Relaxed structures: R-3m Sr3V2O8(01-15) on P-4m2 AlGaAs2(100) [zincblende (110)]

2 cells of Sr3V2O8(01-15) on 5 of AlGaAs2(100), with [2-1-10] along [001]; the film is strained by +1.7% and −4.7% in the plane and +1.9% along its normal. The learned potential PET-MAD placed the film on the substrate, for up to three pairs of terminations. DFT then relaxed up to 6 Å on each side of the interface, with the rest of the substrate held and the rest of the film rigid, and the same atoms of each slab alone.

The interface (30 Al, 60 As, 30 Ga, 96 O, 36 Sr and 24 V atoms), relaxed in r2SCAN+rVV10:
276
Lattice="0 5.6719 0 -19.9796 0 0 0 0 56" pbc="T T F"
As -17.985 4.082 6.997
As -13.989 4.082 6.997
As -9.993 4.082 6.997
As -5.997 4.082 6.997
As -2.001 4.082 6.997
Ga -15.986 5.254 7.689
Ga -11.991 5.254 7.689
Ga -7.995 5.254 7.689
Ga -3.999 5.254 7.689
Ga -0.003 5.254 7.689
Al -17.982 2.846 9.129
Al -13.986 2.846 9.129
Al -9.99 2.846 9.129
Al -5.994 2.846 9.129
Al -1.998 2.846 9.129
As -15.986 1.431 9.246
As -11.99 1.431 9.246
As -7.994 1.431 9.246
As -3.998 1.431 9.246
As -0.002 1.431 9.246
As -17.979 4.216 11.201
As -13.983 4.216 11.201
As -9.987 4.216 11.201
As -5.991 4.216 11.201
As -1.995 4.216 11.201
Ga -19.976 5.653 11.244
Ga -15.98 5.653 11.244
Ga -11.984 5.653 11.244
Ga -7.988 5.653 11.244
Ga -3.992 5.653 11.244
As -15.984 1.421 13.223
As -11.988 1.421 13.223
As -7.992 1.421 13.223
As -3.996 1.421 13.223
As 0 1.421 13.223
Al -17.982 2.836 13.223
Al -13.986 2.836 13.223
Al -9.99 2.836 13.223
Al -5.994 2.836 13.223
Al -1.998 2.836 13.223
Ga -15.984 0 15.221
Ga -11.988 0 15.221
Ga -7.992 0 15.221
Ga -3.996 0 15.221
Ga 0 0 15.221
As -17.982 4.251 15.221
As -13.986 4.251 15.221
As -9.99 4.251 15.221
As -5.994 4.251 15.221
As -1.998 4.251 15.221
As -15.984 1.421 17.218
As -11.988 1.421 17.218
As -7.992 1.421 17.218
As -3.996 1.421 17.218
As 0 1.421 17.218
Al -17.982 2.836 17.218
Al -13.986 2.836 17.218
Al -9.99 2.836 17.218
Al -5.994 2.836 17.218
Al -1.998 2.836 17.218
Ga -15.984 0 19.216
Ga -11.988 0 19.216
Ga -7.992 0 19.216
Ga -3.996 0 19.216
Ga 0 0 19.216
As -17.982 4.251 19.216
As -13.986 4.251 19.216
As -9.99 4.251 19.216
As -5.994 4.251 19.216
As -1.998 4.251 19.216
As -15.984 1.421 21.214
As -11.988 1.421 21.214
As -7.992 1.421 21.214
As -3.996 1.421 21.214
As 0 1.421 21.214
Al -17.982 2.836 21.214
Al -13.986 2.836 21.214
Al -9.99 2.836 21.214
Al -5.994 2.836 21.214
Al -1.998 2.836 21.214
Ga -15.984 0 23.212
Ga -11.988 0 23.212
Ga -7.992 0 23.212
Ga -3.996 0 23.212
Ga 0 0 23.212
As -17.982 4.251 23.212
As -13.986 4.251 23.212
As -9.99 4.251 23.212
As -5.994 4.251 23.212
As -1.998 4.251 23.212
As -19.961 1.378 25.21
As -15.984 1.4 25.225
As -7.995 1.429 25.243
As -4.006 1.427 25.153
As -11.983 1.465 25.199
Al -17.968 2.813 25.218
Al -1.984 2.772 25.158
Al -13.995 2.856 25.234
Al -6.02 2.853 25.225
Al -9.97 2.892 25.258
Ga -0.013 5.504 27.104
Ga -3.946 5.598 27.055
Ga -12.009 0.096 27.23
As -1.993 4.106 27.18
As -14.005 4.298 27.227
As -5.978 4.291 27.22
As -9.959 4.404 27.224
Ga -16.028 5.665 27.244
As -17.991 4.155 27.287
Ga -7.939 0.156 27.365
Al -1.962 2.475 29.03
As -3.925 1.072 29.123
Al -5.641 2.798 29.125
Al -18.155 2.544 29.16
Al -14.052 2.83 29.18
Al -10.127 2.969 29.165
As -0.034 0.973 29.255
As -16.075 1.307 29.312
As -12.01 1.411 29.255
As -7.878 1.658 29.391
O -1.632 3.267 30.648
O -4.974 3.661 30.617
O -10.531 3.968 30.64
O -14.155 3.853 30.704
O -18.464 3.153 30.92
V -0.191 2.864 31.59
O -14.096 1.119 31.719
Sr -2.164 5.465 31.704
Sr -18.298 5.532 31.781
Sr -6.059 5.609 31.786
O -8.376 4.929 31.884
V -14.384 5.166 31.909
O -3.977 1.244 32.021
V -10.034 5.027 31.99
Sr -16.147 2.527 32.121
Sr -12.237 2.6 32.071
V -4.495 2.817 32.125
Sr -8.417 2.44 32.273
O -10.464 0.948 32.483
O -0.361 1.47 32.521
O -15.998 5.024 32.466
O -0.223 4.183 32.68
O -6.013 2.68 32.854
O -3.394 3.658 33.095
O -13.442 4.627 33.213
O -10.491 3.989 33.286
O -17.794 1.102 34.028
O -7.909 0.929 34.131
O -5.189 5.639 34.128
O -15.126 2.148 34.2
O -17.795 3.924 34.166
O -7.958 3.67 34.433
O -2.312 0.026 34.499
O -12.341 2.141 34.588
V -18.013 2.489 35.045
Sr -2.135 2.491 35.063
Sr -12.027 5.213 35.119
V -8.082 5.214 35.123
Sr -19.879 5.359 35.109
Sr -15.965 5.35 35.2
V -3.904 5.376 35.172
Sr -6.094 2.244 35.327
V -13.891 2.348 35.315
Sr -9.948 2.325 35.255
O -19.646 2.443 35.554
O -9.659 5.365 35.754
O -4.044 3.863 36.001
O -14.05 3.839 36.161
O -4.084 0.973 36.318
O -14.084 1.018 36.354
O -16.988 2.49 36.413
O -6.998 5.325 36.413
O -8.498 2.422 37.091
O -18.488 5.258 37.091
O -11.359 1.047 37.256
O -1.37 1.023 37.275
O -11.36 3.859 37.275
O -1.369 3.883 37.256
O -5.879 2.499 37.816
O -15.869 5.335 37.816
V -11.569 2.447 38.224
V -1.579 5.283 38.224
Sr -19.502 2.446 38.323
Sr -15.563 2.443 38.326
Sr -3.469 2.468 38.328
Sr -13.458 5.304 38.328
Sr -9.513 5.282 38.323
Sr -5.573 5.279 38.326
V -7.461 2.456 38.43
V -17.451 5.292 38.43
O -13.151 2.38 38.835
O -3.161 5.216 38.835
O -17.648 1.027 39.392
O -7.683 1.051 39.385
O -17.673 3.887 39.385
O -7.659 3.863 39.392
O -10.535 2.49 39.564
O -0.545 5.325 39.564
O -2.045 2.422 40.242
O -12.035 5.258 40.242
O -14.897 1.023 40.426
O -4.906 1.047 40.407
O -14.895 3.883 40.407
O -4.907 3.859 40.426
O -19.406 2.499 40.967
O -9.416 5.335 40.967
V -5.116 2.447 41.375
V -15.106 5.283 41.375
Sr -13.049 2.446 41.474
Sr -9.11 2.443 41.477
Sr -16.995 2.468 41.479
Sr -19.099 5.279 41.477
Sr -7.005 5.304 41.479
Sr -3.059 5.282 41.474
V -1.008 2.456 41.581
V -10.998 5.292 41.581
O -6.698 2.38 41.986
O -16.688 5.216 41.986
O -11.195 1.027 42.544
O -1.23 1.051 42.536
O -11.22 3.887 42.536
O -1.206 3.863 42.544
O -4.082 2.49 42.716
O -14.072 5.325 42.716
O -15.572 2.422 43.394
O -5.582 5.258 43.394
O -18.432 1.047 43.558
O -8.444 1.023 43.578
O -18.433 3.859 43.578
O -8.442 3.883 43.558
O -12.933 2.601 44.11
O -2.943 5.437 44.11
V -18.611 2.437 44.524
V -8.621 5.273 44.524
Sr -2.605 2.424 44.551
Sr -12.595 5.26 44.551
V -14.516 2.448 44.714
Sr -10.492 2.446 44.672
Sr -6.622 2.464 44.682
Sr -16.611 5.3 44.682
V -4.526 5.284 44.714
Sr -0.502 5.282 44.672
O -0.209 2.36 45.19
O -10.199 5.196 45.19
O -14.635 0.949 45.529
O -4.645 3.785 45.529
O -4.778 0.974 45.737
O -14.768 3.81 45.737
O -17.46 2.36 45.755
O -7.47 5.196 45.755
O -8.863 2.174 46.43
O -18.853 5.01 46.43
O -12.019 1.224 46.544
O -2.03 4.06 46.544
O -1.958 1.171 47.252
O -11.948 4.007 47.252
O -6.326 2.666 47.491
O -16.316 5.502 47.491
Sr -3.965 2.546 47.589
Sr -13.955 5.382 47.589
Sr -0.056 2.808 47.73
Sr -10.046 5.643 47.73
V -12.271 2.39 47.806
V -2.281 5.226 47.806
Sr -16.338 2.471 47.851
V -8.003 2.517 47.884
Sr -6.348 5.307 47.851
V -17.993 5.353 47.884
O -13.918 2.236 48.339
O -3.929 5.072 48.339
O -18.412 1.163 48.569
O -8.422 3.999 48.569
O -8.106 1.136 48.842
O -18.096 3.972 48.842
O -11.23 1.847 48.969
O -1.24 4.683 48.969

The strained slab of R-3m Sr3V2O8(01-15) alone (96 O, 36 Sr and 24 V atoms), relaxed in r2SCAN+rVV10:
156
Lattice="0 5.6719 0 -19.9796 0 0 0 0 32" pbc="T T F"
O -1.31 3.105 6.926
O -11.295 4.614 6.92
O -4.465 3.793 7.105
O -14.447 3.933 7.107
O -14.098 1.117 7.35
O -4.103 0.939 7.355
O -18.611 2.697 7.577
O -8.617 5.031 7.572
V -4.567 2.402 8.048
V -14.553 5.325 8.048
Sr -16.198 2.426 8.071
V -0.283 2.534 8.085
V -10.269 5.192 8.076
Sr -6.209 5.297 8.082
Sr -12.492 2.774 8.189
Sr -2.503 4.952 8.19
Sr -8.592 2.524 8.32
Sr -18.58 5.204 8.321
O -6.25 2.194 8.412
O -16.236 5.523 8.413
O -0.608 0.903 8.588
O -10.602 1.152 8.572
O -0.543 3.673 9.377
O -10.523 4.056 9.372
O -3.735 2.762 9.517
O -13.719 4.981 9.518
O -15.075 2.293 10.179
O -17.755 3.828 10.248
O -5.089 5.508 10.191
O -17.937 0.957 10.337
O -7.989 1.088 10.327
O -7.729 3.894 10.258
O -12.337 2.287 10.723
O -2.353 5.457 10.727
V -18.026 2.434 11.214
Sr -2.07 2.443 11.246
Sr -12.055 5.284 11.248
V -8.038 5.287 11.215
Sr -5.943 2.367 11.254
Sr -15.927 5.289 11.251
V -13.913 2.39 11.402
Sr -9.948 2.515 11.384
Sr -19.938 5.229 11.381
V -3.926 5.337 11.407
O -19.609 2.488 11.831
O -9.614 5.175 11.84
O -14.077 3.817 12.337
O -4.092 3.881 12.293
O -14.089 1.011 12.387
O -4.103 1.01 12.441
O -16.969 2.478 12.533
O -6.979 5.314 12.533
O -8.479 2.411 13.211
O -18.469 5.247 13.211
O -11.339 1.036 13.376
O -1.351 1.012 13.395
O -11.341 3.848 13.395
O -1.35 3.872 13.376
O -5.86 2.488 13.936
O -15.85 5.324 13.936
V -11.55 2.436 14.344
V -1.56 5.272 14.344
Sr -19.483 2.435 14.443
Sr -15.543 2.432 14.446
Sr -3.449 2.457 14.448
Sr -13.439 5.293 14.448
Sr -9.493 5.271 14.443
Sr -5.554 5.268 14.446
V -7.442 2.445 14.55
V -17.432 5.281 14.55
O -13.132 2.369 14.956
O -3.142 5.205 14.956
O -17.629 1.016 15.512
O -7.664 1.04 15.505
O -17.654 3.876 15.505
O -7.639 3.852 15.512
O -10.516 2.478 15.685
O -0.526 5.314 15.685
O -2.026 2.411 16.363
O -12.016 5.247 16.363
O -14.877 1.012 16.547
O -4.886 1.036 16.527
O -4.888 3.848 16.547
O -14.876 3.872 16.527
O -19.387 2.488 17.087
O -9.397 5.324 17.087
V -5.096 2.436 17.495
V -15.086 5.272 17.495
Sr -13.03 2.435 17.595
Sr -9.09 2.432 17.597
Sr -16.976 2.457 17.599
Sr -19.08 5.268 17.597
Sr -6.986 5.293 17.599
Sr -3.04 5.271 17.595
V -0.989 2.445 17.701
V -10.978 5.281 17.701
O -6.679 2.369 18.107
O -16.668 5.205 18.107
O -11.176 1.016 18.664
O -1.211 1.04 18.657
O -11.201 3.876 18.657
O -1.186 3.852 18.664
O -4.063 2.478 18.836
O -14.052 5.314 18.836
O -15.552 2.411 19.514
O -5.563 5.247 19.514
O -18.413 1.036 19.679
O -8.424 1.012 19.698
O -18.414 3.848 19.698
O -8.423 3.872 19.679
O -12.914 2.59 20.231
O -2.924 5.426 20.231
V -18.592 2.426 20.644
V -8.602 5.262 20.644
Sr -2.586 2.413 20.672
Sr -12.575 5.249 20.672
V -14.497 2.437 20.834
Sr -10.473 2.435 20.792
Sr -6.602 2.453 20.802
Sr -16.592 5.289 20.802
V -4.507 5.273 20.834
Sr -0.483 5.271 20.792
O -0.19 2.349 21.311
O -10.18 5.185 21.311
O -14.616 0.938 21.65
O -4.626 3.774 21.65
O -4.758 0.963 21.857
O -17.441 2.349 21.875
O -14.748 3.799 21.857
O -7.451 5.185 21.875
O -8.844 2.163 22.551
O -18.834 4.998 22.551
O -12 1.212 22.665
O -2.01 4.048 22.665
O -1.939 1.16 23.372
O -11.929 3.996 23.372
O -6.307 2.655 23.612
O -16.296 5.491 23.612
Sr -3.946 2.535 23.709
Sr -13.935 5.371 23.709
V -12.251 2.379 23.927
Sr -0.037 2.796 23.851
V -2.261 5.215 23.927
Sr -10.027 5.632 23.851
Sr -16.319 2.459 23.971
V -7.984 2.506 24.004
V -17.974 5.342 24.004
Sr -6.329 5.295 23.971
O -13.899 2.225 24.459
O -3.909 5.061 24.459
O -18.393 1.152 24.689
O -8.403 3.988 24.689
O -8.087 1.125 24.962
O -18.077 3.961 24.962
O -11.211 1.836 25.089
O -1.221 4.671 25.089

The interface (30 Al, 60 As, 30 Ga, 96 O, 36 Sr and 24 V atoms), relaxed in r2SCAN+rVV10:
276
Lattice="0 5.6719 0 -19.9796 0 0 0 0 56" pbc="T T F"
As -15.992 1.241 6.902
As -11.997 1.241 6.902
As -8.001 1.241 6.902
As -4.005 1.241 6.902
As -0.009 1.241 6.902
Al -17.99 2.427 7.559
Al -13.994 2.427 7.559
Al -9.998 2.427 7.559
Al -6.002 2.427 7.559
Al -2.006 2.427 7.559
Ga -15.984 0.022 9.049
Ga -11.988 0.022 9.049
Ga -7.992 0.022 9.049
Ga -3.996 0.022 9.049
Ga 0 0.022 9.049
As -17.983 4.26 9.141
As -13.987 4.26 9.141
As -9.991 4.26 9.141
As -5.995 4.26 9.141
As -1.999 4.26 9.141
As -15.986 1.405 11.116
As -11.991 1.405 11.116
As -7.995 1.405 11.116
As -3.999 1.405 11.116
As -0.003 1.405 11.116
Al -17.983 2.828 11.141
Al -13.988 2.828 11.141
Al -9.992 2.828 11.141
Al -5.996 2.828 11.141
Al -2 2.828 11.141
Ga -15.984 0 13.127
Ga -11.988 0 13.127
Ga -7.992 0 13.127
Ga -3.996 0 13.127
Ga 0 0 13.127
As -17.982 4.251 13.127
As -13.986 4.251 13.127
As -9.99 4.251 13.127
As -5.994 4.251 13.127
As -1.998 4.251 13.127
As -15.984 1.421 15.125
As -11.988 1.421 15.125
As -7.992 1.421 15.125
As -3.996 1.421 15.125
As 0 1.421 15.125
Al -17.982 2.836 15.125
Al -13.986 2.836 15.125
Al -9.99 2.836 15.125
Al -5.994 2.836 15.125
Al -1.998 2.836 15.125
Ga -15.984 0 17.122
Ga -11.988 0 17.122
Ga -7.992 0 17.122
Ga -3.996 0 17.122
Ga 0 0 17.122
As -17.982 4.251 17.122
As -13.986 4.251 17.122
As -9.99 4.251 17.122
As -5.994 4.251 17.122
As -1.998 4.251 17.122
As -15.984 1.421 19.12
As -11.988 1.421 19.12
As -7.992 1.421 19.12
As -3.996 1.421 19.12
As 0 1.421 19.12
Al -17.982 2.836 19.12
Al -13.986 2.836 19.12
Al -9.99 2.836 19.12
Al -5.994 2.836 19.12
Al -1.998 2.836 19.12
Ga -15.984 0 21.118
Ga -11.988 0 21.118
Ga -7.992 0 21.118
Ga -3.996 0 21.118
Ga 0 0 21.118
As -17.982 4.251 21.118
As -13.986 4.251 21.118
As -9.99 4.251 21.118
As -5.994 4.251 21.118
As -1.998 4.251 21.118
As -15.984 1.421 23.116
As -11.988 1.421 23.116
As -7.992 1.421 23.116
As -3.996 1.421 23.116
As 0 1.421 23.116
Al -17.982 2.836 23.116
Al -13.986 2.836 23.116
Al -9.99 2.836 23.116
Al -5.994 2.836 23.116
Al -1.998 2.836 23.116
Ga -3.988 5.614 25.036
Ga -15.979 0.024 25.137
Ga -12.005 0.009 25.137
As -10.007 4.237 25.09
As -6 4.225 25.088
As -1.965 4.258 25.091
Ga -8.001 5.627 25.076
Ga -19.945 0.033 25.15
As -17.974 4.248 25.176
As -13.984 4.24 25.175
As -4.013 1.411 26.987
Al -6.042 2.746 27.038
As -7.982 1.305 27.092
As -15.972 1.572 27.113
Al -9.935 2.78 27.057
Al -2.018 2.833 27.076
As -11.956 1.411 27.168
As -0.004 1.482 27.168
Al -13.916 2.907 27.275
Al -18.018 2.958 27.305
Ga -4.069 5.214 28.466
Ga -15.987 5.472 28.713
Ga -7.923 5.326 28.911
Ga -11.74 5.463 29.012
As -9.848 3.931 29.128
As -5.943 3.909 29.145
As -2.104 4.087 29.136
Ga -0.199 5.637 29.076
As -18.012 4.339 29.369
As -13.929 4.275 29.365
O -7.834 0.438 30.719
O -11.372 0.663 30.778
O -0.808 0.79 30.798
O -18.195 1.656 31.176
O -15.457 1.731 31.605
O -11.169 3.584 31.699
O -0.725 3.651 31.713
O -5.271 5.513 31.717
Sr -9.211 2.147 31.999
V -1.137 2.062 31.973
V -6.936 5.384 32.037
Sr -13.114 2.209 32.11
Sr -5.251 2.359 32.123
Sr -2.85 5.029 32.097
V -11.33 5.191 32.117
V -17.023 2.046 32.261
O -2.84 2.047 32.256
Sr -15.27 5.01 32.3
Sr -19.026 5.229 32.296
O -7.335 3.793 32.539
O -12.867 5.374 32.826
O -17.221 3.625 32.975
O -10.114 0.01 33.191
O -7.248 0.844 33.272
O -0.454 1.532 33.449
O -17.263 0.847 33.489
O -14.546 3.398 34.117
O -11.845 2.484 34.194
O -4.593 3.668 34.172
O -4.572 0.872 34.332
O -1.91 4.698 34.256
O -14.696 0.565 34.499
O -9.099 2.509 34.651
O -19.131 4.777 34.767
V -14.812 2.101 35.22
Sr -8.811 5.068 35.185
V -4.774 5.072 35.172
Sr -18.812 2.113 35.253
Sr -6.676 2.259 35.33
Sr -2.72 2.254 35.288
V -10.66 2.251 35.357
Sr -12.81 4.832 35.394
Sr -16.723 4.876 35.359
V -0.72 4.928 35.434
O -6.383 4.989 35.739
O -16.382 2.302 35.837
O -10.8 0.721 36.141
O -0.885 0.72 36.319
O -13.74 2.223 36.527
O -10.874 3.525 36.476
O -0.875 3.582 36.459
O -3.75 5.058 36.527
O -5.25 2.155 37.204
O -15.24 4.991 37.204
O -18.102 0.756 37.388
O -8.11 0.78 37.369
O -18.1 3.616 37.369
O -8.112 3.592 37.388
O -2.631 2.232 37.929
O -12.621 5.068 37.929
V -8.32 2.18 38.337
V -18.31 5.016 38.337
Sr -16.254 2.179 38.436
Sr -12.314 2.176 38.439
Sr -0.22 2.201 38.441
Sr -10.21 5.037 38.441
Sr -6.264 5.015 38.436
Sr -2.325 5.012 38.439
V -4.213 2.189 38.543
V -14.203 5.025 38.543
O -9.903 2.113 38.949
O -19.892 4.949 38.949
O -14.4 0.76 39.506
O -4.435 0.784 39.499
O -14.425 3.62 39.499
O -4.41 3.596 39.506
O -7.287 2.223 39.678
O -17.276 5.058 39.678
O -18.776 2.155 40.356
O -8.787 4.991 40.356
O -11.648 0.756 40.54
O -1.657 0.78 40.521
O -11.647 3.616 40.521
O -1.659 3.592 40.54
O -16.157 2.232 41.081
O -6.168 5.068 41.081
V -1.867 2.18 41.489
V -11.857 5.016 41.489
Sr -13.747 2.201 41.593
Sr -9.801 2.179 41.588
Sr -5.861 2.176 41.591
Sr -19.791 5.015 41.588
Sr -15.851 5.012 41.591
Sr -3.757 5.037 41.593
V -17.739 2.189 41.695
V -7.75 5.025 41.695
O -3.45 2.113 42.1
O -13.439 4.949 42.1
O -17.961 0.784 42.65
O -7.971 3.62 42.65
O -7.947 0.76 42.657
O -17.937 3.596 42.657
O -0.834 2.223 42.829
O -10.823 5.058 42.829
O -12.323 2.155 43.507
O -2.333 4.991 43.507
O -15.184 0.78 43.672
O -5.195 0.756 43.691
O -15.185 3.592 43.691
O -5.194 3.616 43.672
O -9.684 2.334 44.224
O -19.674 5.17 44.224
V -15.363 2.17 44.638
V -5.373 5.006 44.638
Sr -19.336 2.157 44.665
Sr -9.346 4.993 44.665
V -11.268 2.181 44.827
Sr -7.244 2.179 44.785
Sr -3.373 2.197 44.795
Sr -17.234 5.015 44.785
Sr -13.363 5.033 44.795
V -1.278 5.017 44.827
O -16.941 2.093 45.304
O -6.951 4.929 45.304
O -11.387 0.682 45.643
O -1.397 3.518 45.643
O -1.529 0.707 45.85
O -14.212 2.093 45.868
O -11.519 3.543 45.85
O -4.222 4.929 45.868
O -5.615 1.907 46.544
O -15.604 4.743 46.544
O -8.771 0.957 46.658
O -18.761 3.793 46.658
O -18.689 0.904 47.366
O -8.7 3.74 47.366
O -3.077 2.399 47.605
O -13.067 5.235 47.605
Sr -0.717 2.279 47.703
Sr -10.706 5.115 47.703
Sr -16.787 2.541 47.844
Sr -6.798 5.377 47.844
V -9.022 2.123 47.92
V -19.012 4.959 47.92
Sr -13.09 2.204 47.965
V -4.755 2.25 47.997
Sr -3.1 5.04 47.965
V -14.745 5.086 47.997
O -10.67 1.969 48.453
O -0.68 4.805 48.453
O -15.164 0.896 48.682
O -5.174 3.732 48.682
O -4.858 0.869 48.955
O -14.848 3.705 48.955
O -7.981 1.58 49.082
O -17.971 4.416 49.082
